Relaxed point defects in RaSnO3 (Pm-3m)

Each is one defect in a periodic cell, named by the atoms that it adds and removes. Nearby atoms may have rearranged, and its site needn't be the most stable one. Unless it was free, the lattice is the bulk crystal's, which may come from another functional.

One O vacancy (O35Ra12Sn12, charge +2), loosely relaxed in r2SCAN+rVV10:
59
Lattice="4.1665 8.3331 4.1665 4.1665 4.1665 -8.3331 -4.1665 8.3331 -4.1665" pbc="T T T"
O 0.004 10.418 -10.414
Sn 2.075 10.425 -10.42
O 1.993 12.561 -10.424
O 2.005 14.579 -8.392
O 2.16 6.253 -8.28
O -2.074 10.422 -8.34
O 2.086 10.418 -8.335
Ra 0.002 12.469 -8.29
O 2.193 4.23 -6.253
Sn 1.873 6.247 -6.256
O 6.14 8.27 -6.252
Sn 2.092 10.408 -6.251
O 4.164 10.414 -6.257
Sn 6.229 10.411 -6.251
O 2.091 12.502 -6.258
O 0.003 14.574 -6.256
Sn 2.075 14.584 -6.252
O 4.168 14.583 -6.253
O 2.096 16.66 -6.261
O 2.173 8.272 -6.248
Sn -2.1 10.411 -6.25
O -0.001 10.387 -6.228
O 6.238 12.506 -6.244
O 6.245 16.665 -6.248
O 2.169 6.248 -4.228
O -2.095 6.257 -4.16
Ra 0.004 8.337 -4.165
O 2.097 10.41 -4.179
O 6.251 10.415 -4.169
Ra 0.019 12.517 -4.194
Ra 4.144 12.481 -4.193
O 2.067 14.583 -4.168
Ra 4.14 16.688 -4.188
Ra 4.176 8.359 -4.128
O -2.167 10.417 -4.111
O 0 2.089 -2.079
O 2.083 4.167 -2.086
O 0.002 6.279 -2.111
Sn 2.102 6.257 -2.089
O 2.107 8.331 -2.097
Sn -1.868 10.419 -2.083
O 0.1 10.408 -2.089
Sn 2.145 10.422 -2.084
O 4.21 10.45 -2.098
Sn 6.273 10.423 -2.087
O 2.085 12.499 -2.087
O -0.041 14.55 -2.077
Sn 2.024 14.575 -2.087
O 4.07 14.591 -2.08
O 2.063 16.667 -2.075
Ra -0.004 4.193 -0.05
O 2.074 6.241 0.002
Ra 0.034 8.317 0.01
Ra 4.164 8.337 -0.004
O 2.103 10.418 -0.004
Ra 0.026 12.516 0.022
Ra 4.148 12.475 0.023
Sn 2.094 10.416 2.079
Ra 4.153 8.306 4.127

One O vacancy (O35Ra12Sn12), loosely relaxed in r2SCAN+rVV10:
59
Lattice="4.1665 8.3331 4.1665 4.1665 4.1665 -8.3331 -4.1665 8.3331 -4.1665" pbc="T T T"
O 2.033 12.479 -10.43
Sn 2.063 14.583 -10.416
O 2.134 6.25 -8.366
Ra 0.015 8.33 -8.334
O -2.071 10.412 -8.336
O 2.085 10.417 -8.335
Ra -0.001 12.47 -8.299
Ra 4.156 12.504 -8.339
O 2.033 14.582 -8.306
Ra 4.157 16.665 -8.339
O 2.145 4.144 -6.251
Sn 2.105 6.25 -6.255
O 6.19 8.356 -6.254
Sn -2.084 10.412 -6.266
Sn 6.246 10.43 -6.253
O 4.167 14.583 -6.253
O 4.172 18.727 -6.258
O 0.034 6.246 -6.249
O 2.135 8.354 -6.241
O 0.003 10.409 -6.241
Sn 2.086 10.429 -6.248
O 4.162 10.439 -6.246
O 2.079 12.503 -6.239
O 0.004 14.587 -6.224
Sn 2.085 14.583 -6.235
O 2.086 16.663 -6.241
Ra 0.012 4.167 -4.17
Ra 0.001 8.333 -4.168
O -2.135 10.414 -4.194
O 2.074 10.422 -4.159
O 6.251 10.416 -4.169
Ra -0.011 12.498 -4.17
Ra 4.178 12.5 -4.165
O 2.099 14.576 -4.161
O 2.137 6.251 -4.145
Ra 4.164 8.365 -4.131
O 2.084 4.167 -2.087
Sn -2.084 6.237 -2.09
O -0.002 6.257 -2.099
Sn 2.086 6.254 -2.072
O 2.072 8.345 -2.081
O -0.032 10.42 -2.088
Sn 2.074 10.421 -2.084
O 4.165 10.42 -2.087
Sn 6.256 10.402 -2.086
O 2.084 12.5 -2.087
O 0.004 14.579 -2.087
Sn 2.095 14.578 -2.087
O 2.096 16.654 -2.092
Ra 0.003 4.196 -0.039
O 2.071 6.254 -0.002
Ra 4.166 8.334 -0.004
O 2.07 10.423 -0.01
O 2.093 14.577 -0.012
Ra 0.004 16.633 -0.04
O 2.082 8.336 2.07
Sn 2.083 10.417 2.062
O 4.164 10.412 2.053
O 2.09 12.496 2.068

One O vacancy (O35Ra12Sn12, charge +1, atomic moments summing to 0.7 μB), relaxed in r2SCAN+rVV10:
59
Lattice="4.1665 8.3331 4.1665 4.1665 4.1665 -8.3331 -4.1665 8.3331 -4.1665" pbc="T T T"
O 2.024 12.519 -10.427
O 2.031 14.581 -8.35
O 2.149 6.252 -8.327
O -2.068 10.418 -8.342
O 2.091 10.416 -8.339
Ra 0.009 12.464 -8.297
O 2.169 4.185 -6.255
Sn 1.989 6.247 -6.259
O 6.179 8.314 -6.254
Sn -2.083 10.411 -6.261
Sn 2.095 10.42 -6.254
O 4.171 10.423 -6.254
O 2.092 12.503 -6.253
O 4.174 14.583 -6.257
O 2.097 16.661 -6.256
O 4.178 18.741 -6.255
O 2.154 8.314 -6.249
O 0.008 10.397 -6.237
O 0.011 14.58 -6.248
Sn 2.09 14.584 -6.245
Ra -0.001 4.159 -4.158
O 2.156 6.248 -4.187
O -2.079 6.251 -4.171
Ra 0.007 8.332 -4.171
O -2.14 10.418 -4.155
O 2.092 10.415 -4.173
O 6.258 10.417 -4.172
Ra 0.016 12.509 -4.185
Ra 4.164 12.493 -4.184
O 2.089 14.58 -4.167
Ra 4.163 16.673 -4.182
Ra 4.178 8.367 -4.132
O 2.091 4.166 -2.089
Sn -2.079 6.247 -2.09
O 0.007 6.27 -2.107
Sn 2.099 6.254 -2.082
O 2.098 8.338 -2.092
Sn -1.974 10.418 -2.084
O 0.04 10.414 -2.091
Sn 2.114 10.421 -2.089
O 4.192 10.435 -2.094
Sn 6.268 10.411 -2.09
O 2.091 12.5 -2.089
O -0.01 14.565 -2.085
Sn 2.068 14.578 -2.088
O 4.142 14.583 -2.085
O 2.086 16.662 -2.084
Ra 0.007 4.203 -0.047
O 2.083 6.247 -0.002
Ra 0.019 8.324 0.004
Ra 4.175 8.333 -0.006
O 2.095 10.419 -0.011
Ra 0.018 12.507 0.006
Ra 0.004 16.632 -0.045
Sn 2.081 6.255 2.079
O 2.085 8.338 2.077
Sn 2.093 10.416 2.067
O 4.172 10.418 2.072
O 2.091 12.496 2.075

One O vacancy (O35Ra12Sn12, charge +2), relaxed in HSE06:
59
Lattice="4.1665 8.3331 4.1665 4.1665 4.1665 -8.3331 -4.1665 8.3331 -4.1665" pbc="T T T"
O 2.081 8.331 -10.411
O 0.002 10.422 -10.413
Sn 2.074 10.426 -10.42
O 1.991 12.568 -10.422
O 1.999 14.579 -8.398
O 2.167 6.253 -8.274
O -2.076 10.424 -8.339
O 2.085 10.417 -8.335
Ra 0.003 12.453 -8.284
Ra 4.194 16.676 -8.302
O 2.195 4.238 -6.255
Sn 1.853 6.247 -6.258
O 2.176 8.265 -6.25
O 6.139 8.261 -6.25
Sn 2.094 10.406 -6.251
O 4.166 10.41 -6.257
Sn 6.231 10.407 -6.252
O 2.088 12.502 -6.261
O 0.003 14.574 -6.265
Sn 2.079 14.586 -6.253
O 4.167 14.583 -6.253
O 2.092 16.662 -6.263
Sn -2.099 10.409 -6.248
O -0.001 10.384 -6.227
O 6.242 12.503 -6.242
O 2.173 6.248 -4.235
Ra 0.002 8.335 -4.169
O 2.102 10.409 -4.18
O 6.252 10.416 -4.169
Ra 0.024 12.521 -4.195
Ra 4.141 12.489 -4.202
O 2.061 14.584 -4.17
Ra 4.132 16.682 -4.197
Ra 4.18 8.374 -4.123
O -2.171 10.418 -4.104
O -0.001 2.091 -2.072
O 2.084 4.167 -2.086
O 0.002 6.283 -2.112
Sn 2.101 6.258 -2.09
O 2.112 8.331 -2.098
Sn -1.851 10.419 -2.081
O 0.105 10.405 -2.09
Sn 2.145 10.424 -2.083
Sn 6.27 10.426 -2.086
O 4.207 10.452 -2.098
O 2.084 12.5 -2.086
O -0.039 14.547 -2.075
Sn 2.024 14.574 -2.089
O 4.063 14.594 -2.081
O 2.057 16.668 -2.074
Ra -0.002 4.212 -0.055
O 2.077 6.241 0.001
Ra 0.038 8.319 0.024
Ra 4.167 8.333 -0.003
O 2.109 10.416 -0.002
Ra 4.145 12.477 0.023
O 2.065 14.59 0.008
Sn 2.089 10.413 2.08
Ra 4.154 8.294 4.118

One O vacancy (O35Ra12Sn12, charge +1, atomic moments summing to 0.7 μB), loosely relaxed in HSE06:
59
Lattice="4.1665 8.3331 4.1665 4.1665 4.1665 -8.3331 -4.1665 8.3331 -4.1665" pbc="T T T"
O 0.012 10.414 -10.421
O 2.03 12.524 -10.426
O 2.032 14.581 -8.358
O 2.148 6.251 -8.32
O -2.067 10.421 -8.337
O 2.092 10.417 -8.338
Ra 0.006 12.465 -8.303
O 2.166 4.193 -6.258
Sn 1.955 6.249 -6.259
O 2.151 8.309 -6.251
O 6.182 8.307 -6.252
Sn -2.088 10.41 -6.256
Sn 2.097 10.416 -6.25
O 4.169 10.417 -6.255
Sn 6.24 10.416 -6.257
O 2.086 12.501 -6.258
O 0.013 14.582 -6.255
Sn 2.091 14.585 -6.251
O 4.174 14.583 -6.255
O 2.093 16.665 -6.26
O 0.007 10.401 -6.24
O 2.155 6.247 -4.194
Ra 0.01 8.335 -4.173
O 2.097 10.413 -4.169
O 6.258 10.416 -4.172
Ra 0.018 12.515 -4.182
Ra 4.16 12.493 -4.193
O 2.083 14.582 -4.172
Ra 4.158 16.673 -4.19
Ra 4.176 8.367 -4.139
O -2.139 10.418 -4.149
O 0.003 2.084 -2.087
O -2.07 4.164 -2.086
O 2.09 4.167 -2.088
Sn -2.083 6.249 -2.092
O 0.007 6.267 -2.105
Sn 2.103 6.257 -2.088
O 2.103 8.339 -2.095
Sn -1.938 10.418 -2.085
O 0.058 10.415 -2.089
Sn 2.125 10.423 -2.083
O 4.199 10.432 -2.099
Sn 6.274 10.417 -2.086
O 2.091 12.5 -2.089
O -0.017 14.567 -2.08
Sn 2.057 14.576 -2.094
O 4.125 14.583 -2.086
O 2.079 16.66 -2.082
Ra 0.008 4.199 -0.041
O 2.081 6.244 -0.007
Ra 0.027 8.329 0.014
Ra 4.173 8.334 -0.005
O 2.1 10.418 -0.006
Ra 0.023 12.504 0.016
Ra 4.165 12.481 0.004
O 2.085 14.586 -0.008
Ra 0.003 16.634 -0.04
O 2.088 8.333 2.082
Sn 2.091 10.413 2.073

One O vacancy (O35Ra12Sn12), relaxed in HSE06:
59
Lattice="4.1665 8.3331 4.1665 4.1665 4.1665 -8.3331 -4.1665 8.3331 -4.1665" pbc="T T T"
O 2.034 12.481 -10.429
O 2.133 6.25 -8.363
Ra 0.012 8.334 -8.334
O -2.07 10.415 -8.332
O 2.085 10.416 -8.336
Ra 0.001 12.473 -8.3
Ra 4.157 12.499 -8.338
O 2.035 14.583 -8.309
Ra 4.159 16.669 -8.334
O 2.144 4.146 -6.251
O 0.023 6.243 -6.252
Sn 2.084 6.25 -6.256
O 6.192 8.353 -6.254
Sn -2.088 10.411 -6.262
Sn 6.242 10.427 -6.255
O 4.167 14.583 -6.253
O 4.172 18.732 -6.257
O 2.134 8.351 -6.242
O 0.003 10.412 -6.242
Sn 2.089 10.427 -6.247
O 4.163 10.434 -6.247
O 2.079 12.502 -6.243
O 0.006 14.589 -6.227
Sn 2.085 14.583 -6.238
O 2.084 16.667 -6.244
Ra 0.01 4.165 -4.168
Ra 0.001 8.333 -4.169
O -2.137 10.416 -4.191
O 2.078 10.419 -4.156
O 6.251 10.416 -4.169
Ra -0.009 12.501 -4.17
Ra 4.177 12.496 -4.17
O 2.099 14.576 -4.163
O 2.139 6.25 -4.148
Ra 4.167 8.363 -4.136
O 2.084 4.167 -2.086
Sn -2.087 6.239 -2.091
O -0.001 6.254 -2.097
Sn 2.09 6.255 -2.076
O 2.077 8.347 -2.084
Sn -2.082 10.416 -2.083
O -0.021 10.423 -2.086
Sn 2.08 10.421 -2.083
O 4.169 10.417 -2.089
Sn 6.26 10.406 -2.084
O 2.084 12.5 -2.086
O 0 14.583 -2.085
Sn 2.088 14.577 -2.089
O 2.091 16.652 -2.089
Ra 0.001 4.193 -0.039
O 2.071 6.251 -0.006
Ra 4.167 8.333 -0.003
O 2.07 10.423 -0.009
O 2.09 14.58 -0.015
Ra 0.002 16.637 -0.035
O 2.084 8.333 2.072
Sn 2.084 10.416 2.066
O 4.162 10.409 2.056
O 2.089 12.498 2.072
